Relaxed crystal structures

ScAg (Pm-3m), relaxed in PBEsol:
{"group": "Pm-3m", "cell": {"a": 3.383}, "sites": [["Sc", "1a", 0, 0, 0], ["Ag", "1b", 0.5, 0.5, 0.5]]}
